Relaxed structures from a DFT study of interstitial N at the metastable form of the coincidence interface of NiAl(110) with N-terminated wurtzite AlN(000-1)

They can include metastable forms and reference structures, such as a clean host or a free molecule. Learned potentials proposed many of the starting structures, and made any amorphous part.

A periodic cell (Al98N45Ni54), relaxed in r2SCAN with the first 38 atoms held:
197
Lattice="0 8.0993 0 -11.4542 0 0 0.1889 -0.3385 24.4539" pbc="T T T"
N -10.871 3.323 20.532
N -3.589 7.029 20.545
N -6.723 7.764 20.53
N -9.821 0.411 20.607
N -1.492 1.144 20.635
N -4.625 1.876 20.607
N -7.736 2.589 20.554
N -2.55 4.084 20.575
N -5.661 4.83 20.601
N -8.753 5.549 20.598
N -0.423 6.28 20.581
Al -6.376 1.395 21.144
Al -10.5 5.042 21.148
Al -2.197 5.852 21.076
Al -5.342 6.616 21.146
Al -3.248 0.661 21.201
Al -9.485 2.189 21.177
Al -1.157 2.929 21.226
Al -7.391 4.315 21.241
Al -8.442 7.317 21.246
Al -0.1 -0.074 21.276
Al -4.289 3.638 21.269
Ni -6.408 7.71 23.436
Ni -9.312 3.598 23.514
Ni -3.569 7.716 23.55
Ni -0.73 3.635 23.642
Al -10.753 1.602 23.724
Al -7.868 1.613 23.695
Al -4.984 1.639 23.67
Al -2.144 1.629 23.71
Ni -6.478 3.649 23.66
Ni -3.63 3.664 23.713
Al -7.865 5.667 23.731
Al -5.024 5.658 23.745
Ni -9.245 7.667 23.692
Ni -0.677 7.699 23.726
Al -10.72 5.675 23.776
Al -2.141 5.668 23.79
Ni -6.632 1.963 1.249
Al -10.922 3.963 1.209
Al -8.086 3.962 1.211
Al -5.225 3.977 1.246
Al -2.347 3.978 1.239
Al -8.031 8.018 1.211
Al -5.224 8.032 1.168
Al -2.375 8.029 1.217
Ni -9.485 1.917 1.254
Ni -0.925 1.939 1.277
Ni -3.8 1.971 1.278
Ni -9.471 5.992 1.309
Ni -6.645 5.98 1.317
Ni -3.807 6.008 1.286
Ni -0.903 6 1.288
Al -10.919 8.016 1.25
Ni -9.515 3.96 3.244
Ni -6.634 8.009 3.243
Ni -3.801 8.017 3.241
Al -10.954 1.936 3.255
Al -8.072 1.934 3.262
Al -5.216 1.935 3.268
Al -2.372 1.936 3.261
Ni -6.645 3.964 3.275
Ni -3.792 3.962 3.289
Ni -0.933 3.952 3.256
Al -10.953 5.979 3.293
Al -8.077 5.983 3.311
Al -5.21 5.989 3.304
Al -2.363 5.986 3.289
Ni -9.505 8.009 3.264
Ni -0.941 8.01 3.254
Ni -9.552 1.926 5.232
Ni -0.98 1.921 5.25
Ni -6.625 1.922 5.252
Ni -3.779 1.922 5.289
Al -8.099 3.948 5.272
Al -5.216 3.946 5.31
Al -2.36 3.949 5.32
Al -10.979 3.95 5.291
Ni -9.557 5.981 5.318
Ni -6.625 5.967 5.324
Ni -3.776 5.956 5.331
Ni -0.961 5.979 5.327
Al -10.981 7.995 5.267
Al -8.082 7.991 5.271
Al -5.207 7.993 5.306
Al -2.382 7.992 5.3
Al -11.052 1.906 7.217
Al -8.117 1.895 7.173
Al -5.212 1.909 7.304
Ni -9.539 3.91 7.309
Ni -6.669 3.935 7.308
Ni -3.793 3.934 7.349
Al -10.989 5.929 7.34
Al -8.094 5.955 7.261
Ni -9.582 7.954 7.273
Ni -6.66 7.973 7.327
Ni -0.956 7.978 7.312
Al -2.395 1.908 7.382
Ni -0.977 3.929 7.393
Al -5.216 5.975 7.359
Al -2.365 5.952 7.415
Ni -3.758 7.982 7.377
Ni -9.629 1.805 9.039
Ni -6.776 1.821 9.114
Ni -9.466 5.876 9.248
Al -8.159 -0.125 9.297
Al -5.28 -0.076 9.349
Al -8.123 3.873 9.325
Al -5.308 4.012 9.324
Ni -6.764 5.984 9.309
Ni -0.94 1.862 9.383
Al -10.903 3.819 9.374
Al -2.443 3.932 9.411
Al -10.912 7.934 9.356
Al -2.281 7.958 9.383
Ni -3.933 1.956 9.484
Ni -0.791 5.851 9.519
Ni -3.854 6.025 9.505
N -7.485 2.761 10.8
Ni -3.714 -0.018 11.208
Al -9.128 1.992 11.245
Ni -0.955 3.833 11.227
Al -5.826 2.004 11.332
Ni -4.068 3.861 11.303
Ni -7.013 4.621 11.333
Al -10.579 5.796 11.339
Ni -8.217 6.767 11.296
Ni -0.712 7.857 11.301
Al -2.313 5.937 11.397
Al -5.347 6.24 11.388
Al -2.406 1.962 11.499
N -3.156 0.793 13.093
N -6.24 1.486 13.112
N -9.436 2.164 13.059
N -1.185 2.906 13.054
N -10.513 5.178 13.134
N -8.395 7.349 13.138
N -0.095 -0.029 13.172
N -5.271 6.626 13.237
N -4.229 3.683 13.265
N -7.35 4.413 13.256
N -2.179 5.9 13.279
Al -10.843 3.374 13.604
Al -9.797 0.397 13.665
Al -7.673 2.652 13.689
Al -8.723 5.592 13.714
Al -6.663 7.827 13.678
Al -1.395 1.146 13.775
Al -4.541 1.936 13.79
Al -2.508 4.131 13.762
Al -5.618 4.844 13.781
Al -0.432 6.35 13.784
Al -3.535 7.121 13.751
N -10.837 3.355 15.541
N -9.799 0.415 15.583
N -1.457 1.159 15.644
N -7.709 2.612 15.598
N -8.759 5.568 15.622
N -6.675 7.795 15.602
N -4.572 1.885 15.664
N -2.488 4.097 15.659
N -5.616 4.837 15.673
N -0.416 6.307 15.667
N -3.54 7.076 15.652
Al -0.07 -0.031 16.219
Al -3.199 0.717 16.249
Al -6.335 1.438 16.201
Al -9.459 2.166 16.162
Al -1.113 2.917 16.208
Al -4.245 3.654 16.226
Al -7.378 4.381 16.185
Al -10.491 5.106 16.189
Al -2.168 5.863 16.216
Al -5.301 6.607 16.193
Al -8.425 7.331 16.175
N -0.099 -0.01 18.116
N -3.217 0.734 18.135
N -6.348 1.458 18.096
N -9.476 2.184 18.068
N -1.141 2.923 18.099
N -4.271 3.665 18.118
N -7.393 4.396 18.094
N -10.505 5.124 18.095
N -2.183 5.876 18.119
N -5.318 6.615 18.094
N -8.447 7.346 18.082
Al -6.705 7.796 18.644
Al -9.81 0.434 18.696
Al -1.471 1.174 18.724
Al -4.61 1.914 18.699
Al -7.735 2.64 18.654
Al -10.851 3.365 18.654
Al -2.528 4.106 18.679
Al -5.652 4.852 18.686
Al -8.758 5.586 18.682
Al -0.423 6.322 18.673
Al -3.574 7.067 18.655

A periodic cell (Al98N45Ni54), relaxed in r2SCAN with the first 38 atoms held:
197
Lattice="0 8.0993 0 -11.4542 0 0 0.1889 -0.3385 24.4539" pbc="T T T"
N -10.871 3.323 20.532
N -3.589 7.029 20.545
N -6.723 7.764 20.53
N -9.821 0.411 20.607
N -1.492 1.144 20.635
N -4.625 1.876 20.607
N -7.736 2.589 20.554
N -2.55 4.084 20.575
N -5.661 4.83 20.601
N -8.753 5.549 20.598
N -0.423 6.28 20.581
Al -6.376 1.395 21.144
Al -10.5 5.042 21.148
Al -2.197 5.852 21.076
Al -5.342 6.616 21.146
Al -3.248 0.661 21.201
Al -9.485 2.189 21.177
Al -1.157 2.929 21.226
Al -7.391 4.315 21.241
Al -8.442 7.317 21.246
Al -0.1 -0.074 21.276
Al -4.289 3.638 21.269
Ni -6.408 7.71 23.436
Ni -9.312 3.598 23.514
Ni -3.569 7.716 23.55
Ni -0.73 3.635 23.642
Al -10.753 1.602 23.724
Al -7.868 1.613 23.695
Al -4.984 1.639 23.67
Al -2.144 1.629 23.71
Ni -6.478 3.649 23.66
Ni -3.63 3.664 23.713
Al -7.865 5.667 23.731
Al -5.024 5.658 23.745
Ni -9.245 7.667 23.692
Ni -0.677 7.699 23.726
Al -10.72 5.675 23.776
Al -2.141 5.668 23.79
Ni -6.616 1.967 1.25
Al -10.907 3.965 1.211
Al -8.07 3.964 1.216
Al -5.206 3.978 1.248
Al -2.329 3.979 1.239
Al -8.016 8.022 1.21
Al -5.203 8.035 1.169
Al -2.355 8.03 1.221
Ni -9.473 1.921 1.259
Ni -0.906 1.942 1.282
Ni -3.776 1.973 1.279
Ni -9.457 5.994 1.304
Ni -6.626 5.984 1.316
Ni -3.789 6.009 1.289
Ni -0.889 6.002 1.287
Al -10.904 8.019 1.253
Ni -6.602 8.014 3.236
Ni -3.761 8.022 3.243
Al -10.926 1.94 3.267
Al -8.047 1.938 3.265
Al -5.179 1.938 3.263
Al -2.328 1.939 3.27
Ni -9.491 3.967 3.251
Ni -6.608 3.967 3.28
Ni -3.75 3.964 3.291
Ni -0.905 3.958 3.258
Al -10.928 5.985 3.292
Al -8.045 5.988 3.305
Al -5.175 5.994 3.305
Al -2.331 5.991 3.297
Ni -9.479 8.014 3.267
Ni -0.908 8.012 3.268
Ni -6.571 1.929 5.24
Ni -9.52 1.936 5.256
Ni -3.721 1.926 5.279
Ni -0.927 1.929 5.289
Al -10.945 3.956 5.296
Al -8.051 3.954 5.266
Al -5.154 3.956 5.306
Al -2.324 3.959 5.334
Ni -9.516 5.974 5.299
Ni -6.58 5.96 5.321
Ni -3.729 5.973 5.342
Ni -0.917 5.99 5.338
Al -10.932 8.003 5.282
Al -8.036 7.997 5.258
Al -5.162 7.996 5.298
Al -2.327 8.001 5.323
Al -8.03 1.919 7.16
Al -10.952 1.911 7.286
Al -5.132 1.924 7.265
Ni -9.483 3.916 7.286
Ni -6.587 3.956 7.286
Al -10.924 5.952 7.345
Al -8.053 5.968 7.254
Ni -9.488 7.981 7.262
Ni -6.618 7.985 7.305
Ni -3.719 -0.1 7.383
Ni -0.864 -0.097 7.352
Al -2.323 1.921 7.394
Ni -0.936 3.941 7.382
Ni -3.759 3.961 7.404
Al -5.175 5.99 7.371
Al -2.308 5.97 7.425
Ni -9.39 1.957 9.085
Ni -6.623 1.975 9.09
Ni -9.409 5.837 9.226
Al -5.236 -0.06 9.343
Al -8.017 -0.004 9.309
Al -10.861 3.849 9.321
Al -8.051 3.895 9.316
Ni -6.759 6.057 9.321
Al -2.242 -0.13 9.375
Ni -0.819 1.843 9.444
Ni -3.866 1.964 9.434
Al -2.366 3.93 9.429
Al -5.341 4.035 9.409
Al -10.796 7.916 9.398
Ni -0.729 5.879 9.549
Ni -3.806 6.003 9.499
N -9.393 0.482 10.539
Ni -3.688 -0.028 11.197
Al -5.765 1.914 11.245
Ni -0.816 3.689 11.235
Ni -0.765 -0.121 11.299
Al -10.328 1.875 11.336
Ni -4.001 3.838 11.295
Ni -7.2 4.757 11.335
Al -5.32 6.197 11.342
Ni -8.437 6.867 11.279
Al -10.572 5.644 11.351
Al -2.273 5.908 11.398
Al -2.398 1.94 11.503
N -6.31 1.487 13.018
N -3.204 0.774 13.098
N -9.599 2.176 13.062
N -1.237 2.903 13.131
N -0.137 -0.022 13.19
N -4.272 3.675 13.242
N -7.419 4.382 13.191
N -10.565 5.177 13.178
N -5.326 6.594 13.19
N -8.448 7.34 13.184
N -2.212 5.887 13.278
Al -7.794 2.622 13.59
Al -6.711 7.816 13.64
Al -9.833 0.394 13.697
Al -10.916 3.399 13.698
Al -8.767 5.586 13.711
Al -3.583 7.097 13.733
Al -1.45 1.137 13.807
Al -4.602 1.93 13.756
Al -2.557 4.125 13.775
Al -5.678 4.813 13.751
Al -0.473 6.355 13.793
N -7.76 2.597 15.54
N -9.837 0.407 15.606
N -4.622 1.88 15.635
N -10.884 3.36 15.602
N -5.667 4.825 15.645
N -8.791 5.553 15.623
N -3.585 7.064 15.637
N -6.703 7.791 15.574
N -1.502 1.151 15.669
N -2.536 4.096 15.671
N -0.455 6.307 15.677
Al -0.108 -0.034 16.234
Al -3.25 0.708 16.24
Al -6.382 1.435 16.176
Al -9.493 2.161 16.167
Al -1.163 2.914 16.228
Al -4.292 3.646 16.215
Al -7.42 4.357 16.17
Al -10.524 5.113 16.208
Al -2.208 5.861 16.219
Al -5.343 6.594 16.18
Al -8.45 7.321 16.164
N -0.121 -0.011 18.127
N -3.247 0.731 18.128
N -6.372 1.455 18.079
N -9.492 2.181 18.072
N -1.168 2.922 18.113
N -4.298 3.661 18.11
N -7.413 4.385 18.083
N -10.524 5.128 18.107
N -2.206 5.876 18.121
N -5.341 6.607 18.084
N -8.462 7.34 18.076
Al -6.723 7.793 18.639
Al -9.824 0.43 18.694
Al -1.496 1.172 18.724
Al -4.634 1.911 18.695
Al -7.752 2.634 18.656
Al -10.87 3.363 18.654
Al -2.553 4.105 18.679
Al -5.675 4.847 18.684
Al -8.772 5.582 18.68
Al -0.443 6.322 18.677
Al -3.598 7.064 18.654

A periodic cell (Al98N45Ni54), relaxed in r2SCAN with the first 38 atoms held:
197
Lattice="0 8.0993 0 -11.4542 0 0 0.1889 -0.3385 24.4539" pbc="T T T"
N -10.871 3.323 20.532
N -3.589 7.029 20.545
N -6.723 7.764 20.53
N -9.821 0.411 20.607
N -1.492 1.144 20.635
N -4.625 1.876 20.607
N -7.736 2.589 20.554
N -2.55 4.084 20.575
N -5.661 4.83 20.601
N -8.753 5.549 20.598
N -0.423 6.28 20.581
Al -6.376 1.395 21.144
Al -10.5 5.042 21.148
Al -2.197 5.852 21.076
Al -5.342 6.616 21.146
Al -3.248 0.661 21.201
Al -9.485 2.189 21.177
Al -1.157 2.929 21.226
Al -7.391 4.315 21.241
Al -8.442 7.317 21.246
Al -0.1 -0.074 21.276
Al -4.289 3.638 21.269
Ni -6.408 7.71 23.436
Ni -9.312 3.598 23.514
Ni -3.569 7.716 23.55
Ni -0.73 3.635 23.642
Al -10.753 1.602 23.724
Al -7.868 1.613 23.695
Al -4.984 1.639 23.67
Al -2.144 1.629 23.71
Ni -6.478 3.649 23.66
Ni -3.63 3.664 23.713
Al -7.865 5.667 23.731
Al -5.024 5.658 23.745
Ni -9.245 7.667 23.692
Ni -0.677 7.699 23.726
Al -10.72 5.675 23.776
Al -2.141 5.668 23.79
Al -10.915 3.965 1.206
Al -8.08 3.965 1.211
Al -5.218 3.979 1.246
Al -2.341 3.979 1.238
Al -8.027 8.023 1.213
Al -5.216 8.036 1.168
Al -2.366 8.031 1.222
Ni -9.481 1.921 1.258
Ni -0.918 1.942 1.284
Ni -6.626 1.966 1.254
Ni -3.79 1.972 1.281
Ni -9.466 5.998 1.305
Ni -6.639 5.985 1.315
Ni -3.799 6.011 1.284
Ni -0.897 6.002 1.286
Al -10.913 8.02 1.256
Ni -9.506 3.964 3.235
Ni -0.92 3.955 3.249
Ni -6.621 8.012 3.244
Ni -3.788 8.022 3.244
Al -10.94 1.938 3.266
Al -8.063 1.938 3.265
Al -5.204 1.939 3.27
Al -2.356 1.939 3.271
Ni -6.631 3.968 3.278
Ni -3.778 3.964 3.287
Al -10.944 5.984 3.294
Al -8.067 5.987 3.306
Al -5.195 5.993 3.299
Al -2.351 5.99 3.288
Ni -9.495 8.013 3.28
Ni -0.928 8.015 3.272
Ni -9.529 1.914 5.251
Ni -6.607 1.929 5.254
Ni -3.768 1.928 5.293
Ni -0.957 1.926 5.275
Al -10.964 3.954 5.282
Al -8.084 3.952 5.262
Al -5.196 3.953 5.315
Al -2.357 3.955 5.313
Ni -9.539 5.984 5.311
Ni -6.603 5.962 5.303
Ni -3.761 5.969 5.331
Ni -0.952 5.99 5.325
Al -10.956 7.997 5.292
Al -8.057 7.994 5.275
Al -5.194 7.999 5.31
Al -2.369 8.002 5.309
Al -10.992 1.899 7.247
Al -8.075 1.907 7.183
Al -8.061 5.97 7.243
Ni -0.948 -0.088 7.318
Al -5.197 1.927 7.302
Ni -9.519 3.924 7.278
Ni -0.976 3.928 7.339
Ni -6.663 3.96 7.311
Al -10.98 5.959 7.332
Ni -9.502 7.967 7.314
Ni -6.637 7.987 7.331
Ni -3.755 -0.098 7.391
Al -2.373 1.92 7.392
Ni -3.783 3.949 7.383
Al -5.189 5.986 7.354
Al -2.339 5.967 7.425
Ni -9.505 1.87 9.093
Ni -6.727 1.967 9.161
Al -10.957 3.835 9.24
Ni -9.422 6.028 9.186
Al -8.175 3.851 9.318
Ni -6.697 6.051 9.276
Al -10.863 7.945 9.345
Al -5.265 -0.053 9.365
Al -8.058 0.007 9.434
Ni -0.854 1.826 9.41
Al -2.412 3.925 9.419
Al -5.34 4.01 9.355
Al -2.259 7.96 9.393
Ni -3.92 1.952 9.457
Ni -3.813 6.016 9.507
Ni -0.735 5.871 9.597
N -8.794 4.993 10.73
Ni -3.698 -0.046 11.213
Ni -0.856 3.692 11.219
Ni -0.662 -0.002 11.292
Al -10.371 1.981 11.262
Al -5.807 1.995 11.291
Ni -4.066 3.865 11.308
Ni -6.933 4.41 11.265
Ni -8.171 6.665 11.298
Al -10.541 5.41 11.376
Al -2.286 5.912 11.405
Al -5.362 6.187 11.359
Al -2.44 1.943 11.501
N -9.567 2.166 12.995
N -3.178 0.782 13.093
N -6.278 1.486 13.055
N -1.201 2.917 13.13
N -8.398 7.343 13.128
N -0.113 -0.022 13.187
N -7.358 4.376 13.214
N -10.521 5.19 13.228
N -5.293 6.599 13.202
N -4.226 3.672 13.271
N -2.178 5.894 13.275
Al -7.762 2.624 13.594
Al -6.678 7.82 13.645
Al -9.801 0.39 13.654
Al -10.882 3.398 13.691
Al -8.717 5.583 13.725
Al -3.552 7.103 13.737
Al -1.419 1.147 13.796
Al -4.573 1.931 13.773
Al -2.518 4.132 13.782
Al -5.636 4.812 13.765
Al -0.439 6.36 13.798
N -7.743 2.595 15.545
N -9.808 0.406 15.579
N -4.595 1.88 15.648
N -10.852 3.354 15.597
N -8.756 5.56 15.626
N -3.558 7.068 15.64
N -6.68 7.79 15.579
N -1.477 1.156 15.661
N -2.505 4.101 15.677
N -5.634 4.828 15.66
N -0.432 6.311 15.682
Al -0.081 -0.029 16.225
Al -3.223 0.71 16.244
Al -6.361 1.435 16.177
Al -9.47 2.154 16.167
Al -1.135 2.915 16.226
Al -4.262 3.648 16.221
Al -7.39 4.356 16.17
Al -10.497 5.113 16.199
Al -2.183 5.866 16.224
Al -5.318 6.598 16.184
Al -8.426 7.327 16.167
N -0.105 -0.009 18.122
N -3.231 0.731 18.131
N -6.359 1.456 18.081
N -9.48 2.178 18.072
N -1.152 2.922 18.112
N -4.282 3.661 18.115
N -7.399 4.385 18.085
N -10.509 5.127 18.102
N -2.192 5.878 18.125
N -5.327 6.61 18.088
N -8.45 7.342 18.077
Al -6.711 7.795 18.64
Al -9.813 0.43 18.696
Al -1.482 1.172 18.724
Al -4.621 1.911 18.695
Al -7.74 2.634 18.656
Al -10.857 3.364 18.652
Al -2.538 4.106 18.68
Al -5.661 4.848 18.683
Al -8.76 5.583 18.678
Al -0.429 6.323 18.674
Al -3.585 7.065 18.656

A periodic cell (Al98N45Ni54), relaxed in r2SCAN with the first 38 atoms held:
197
Lattice="0 8.0993 0 -11.4542 0 0 0.1889 -0.3385 24.4539" pbc="T T T"
N -10.871 3.323 20.532
N -3.589 7.029 20.545
N -6.723 7.764 20.53
N -9.821 0.411 20.607
N -1.492 1.144 20.635
N -4.625 1.876 20.607
N -7.736 2.589 20.554
N -2.55 4.084 20.575
N -5.661 4.83 20.601
N -8.753 5.549 20.598
N -0.423 6.28 20.581
Al -6.376 1.395 21.144
Al -10.5 5.042 21.148
Al -2.197 5.852 21.076
Al -5.342 6.616 21.146
Al -3.248 0.661 21.201
Al -9.485 2.189 21.177
Al -1.157 2.929 21.226
Al -7.391 4.315 21.241
Al -8.442 7.317 21.246
Al -0.1 -0.074 21.276
Al -4.289 3.638 21.269
Ni -6.408 7.71 23.436
Ni -9.312 3.598 23.514
Ni -3.569 7.716 23.55
Ni -0.73 3.635 23.642
Al -10.753 1.602 23.724
Al -7.868 1.613 23.695
Al -4.984 1.639 23.67
Al -2.144 1.629 23.71
Ni -6.478 3.649 23.66
Ni -3.63 3.664 23.713
Al -7.865 5.667 23.731
Al -5.024 5.658 23.745
Ni -9.245 7.667 23.692
Ni -0.677 7.699 23.726
Al -10.72 5.675 23.776
Al -2.141 5.668 23.79
Al -10.907 3.975 1.209
Al -8.069 3.975 1.215
Al -2.33 3.99 1.242
Al -8.017 8.034 1.212
Al -5.205 8.047 1.168
Al -2.354 8.042 1.223
Ni -9.474 1.933 1.262
Ni -6.614 1.98 1.254
Ni -3.776 1.983 1.284
Ni -0.908 1.953 1.289
Al -5.205 3.99 1.25
Ni -9.456 6.007 1.306
Ni -6.627 5.996 1.316
Ni -3.79 6.022 1.284
Ni -0.888 6.012 1.287
Al -10.903 8.031 1.255
Ni -9.49 3.989 3.243
Ni -6.6 8.038 3.239
Ni -3.765 8.049 3.239
Al -10.924 1.966 3.274
Al -8.046 1.963 3.266
Al -5.177 1.966 3.272
Al -2.332 1.967 3.283
Ni -6.61 3.988 3.284
Ni -3.751 3.992 3.298
Ni -0.902 3.987 3.263
Al -10.923 6.013 3.293
Al -8.046 6.015 3.306
Al -5.175 6.019 3.303
Al -2.334 6.018 3.29
Ni -9.478 8.039 3.278
Ni -0.905 8.04 3.272
Ni -6.577 1.97 5.245
Al -8.034 -0.055 5.268
Al -5.168 -0.059 5.299
Al -2.33 -0.053 5.304
Al -10.921 -0.049 5.299
Ni -9.507 1.977 5.262
Ni -3.732 1.969 5.308
Ni -0.923 1.971 5.302
Al -10.941 4 5.295
Al -8.054 4.003 5.267
Al -5.158 3.997 5.316
Al -2.323 3.997 5.338
Ni -9.513 6.029 5.307
Ni -6.579 6 5.314
Ni -3.728 6.016 5.339
Ni -0.917 6.036 5.317
Al -8.028 1.994 7.185
Ni -3.714 -0.05 7.342
Ni -9.451 -0.04 7.315
Ni -6.616 -0.037 7.311
Ni -0.896 -0.027 7.319
Al -10.938 1.974 7.293
Al -5.159 1.989 7.308
Ni -9.489 4.006 7.282
Ni -6.605 4.044 7.284
Al -10.946 6.027 7.326
Al -8.046 6.039 7.255
Al -2.333 1.98 7.427
Ni -3.748 4.008 7.409
Ni -0.929 3.984 7.379
Al -5.164 6.041 7.364
Al -2.301 6.02 7.422
Ni -9.394 1.981 9.141
Ni -6.688 2.146 9.13
Ni -9.442 6.028 9.207
Al -10.792 -0.073 9.344
Al -5.168 -0.052 9.289
Al -10.858 3.964 9.308
Al -8.127 4.025 9.349
Ni -6.761 6.03 9.293
Al -2.208 -0.048 9.37
Al -7.995 0.066 9.42
Al -2.351 3.963 9.441
Al -5.296 4.076 9.398
Ni -0.75 1.921 9.477
Ni -3.941 2.003 9.51
Ni -0.76 5.963 9.546
Ni -3.741 6.058 9.511
N -6.537 7.675 10.711
Ni -3.564 0.033 11.227
Al -6.071 1.425 11.243
Ni -0.618 -0.043 11.287
Al -10.35 1.979 11.262
Ni -0.768 3.84 11.25
Ni -3.989 3.989 11.311
Ni -6.9 4.468 11.286
Ni -8.241 6.656 11.277
Al -10.523 5.827 11.356
Al -2.278 5.967 11.421
Al -5.338 6.312 11.392
Al -2.357 2.063 11.499
N -9.598 2.145 13.007
N -3.21 0.761 13.106
N -6.346 1.437 13.082
N -1.25 2.892 13.096
N -10.582 5.159 13.15
N -0.14 -0.048 13.201
N -4.263 3.659 13.231
N -7.393 4.355 13.159
N -8.458 7.3 13.155
N -2.211 5.883 13.296
N -5.32 6.585 13.252
Al -7.794 2.609 13.592
Al -9.834 0.369 13.674
Al -4.618 1.918 13.726
Al -10.92 3.379 13.672
Al -8.768 5.546 13.684
Al -6.731 7.771 13.685
Al -1.461 1.119 13.793
Al -2.563 4.119 13.778
Al -5.665 4.797 13.752
Al -0.475 6.332 13.807
Al -3.586 7.092 13.757
N -7.769 2.586 15.537
N -9.835 0.394 15.59
N -4.626 1.866 15.62
N -10.884 3.341 15.578
N -8.791 5.531 15.604
N -6.716 7.768 15.602
N -1.502 1.141 15.658
N -2.533 4.083 15.671
N -5.666 4.805 15.65
N -0.451 6.292 15.685
N -3.581 7.052 15.658
Al -0.107 -0.044 16.227
Al -3.253 0.702 16.237
Al -6.385 1.421 16.171
Al -9.495 2.144 16.163
Al -1.162 2.9 16.223
Al -4.292 3.627 16.212
Al -7.419 4.343 16.169
Al -10.52 5.093 16.201
Al -2.206 5.848 16.226
Al -5.342 6.576 16.184
Al -8.461 7.299 16.167
N -0.121 -0.018 18.122
N -3.247 0.726 18.127
N -6.374 1.449 18.077
N -9.495 2.172 18.068
N -1.165 2.914 18.108
N -4.297 3.651 18.109
N -7.415 4.377 18.083
N -10.523 5.116 18.101
N -2.205 5.867 18.126
N -5.342 6.598 18.089
N -8.469 7.329 18.077
Al -6.725 7.785 18.636
Al -9.827 0.422 18.695
Al -1.496 1.165 18.723
Al -4.635 1.904 18.695
Al -7.753 2.627 18.654
Al -10.87 3.355 18.654
Al -2.552 4.097 18.679
Al -5.674 4.839 18.683
Al -8.773 5.573 18.682
Al -0.441 6.314 18.674
Al -3.598 7.058 18.652
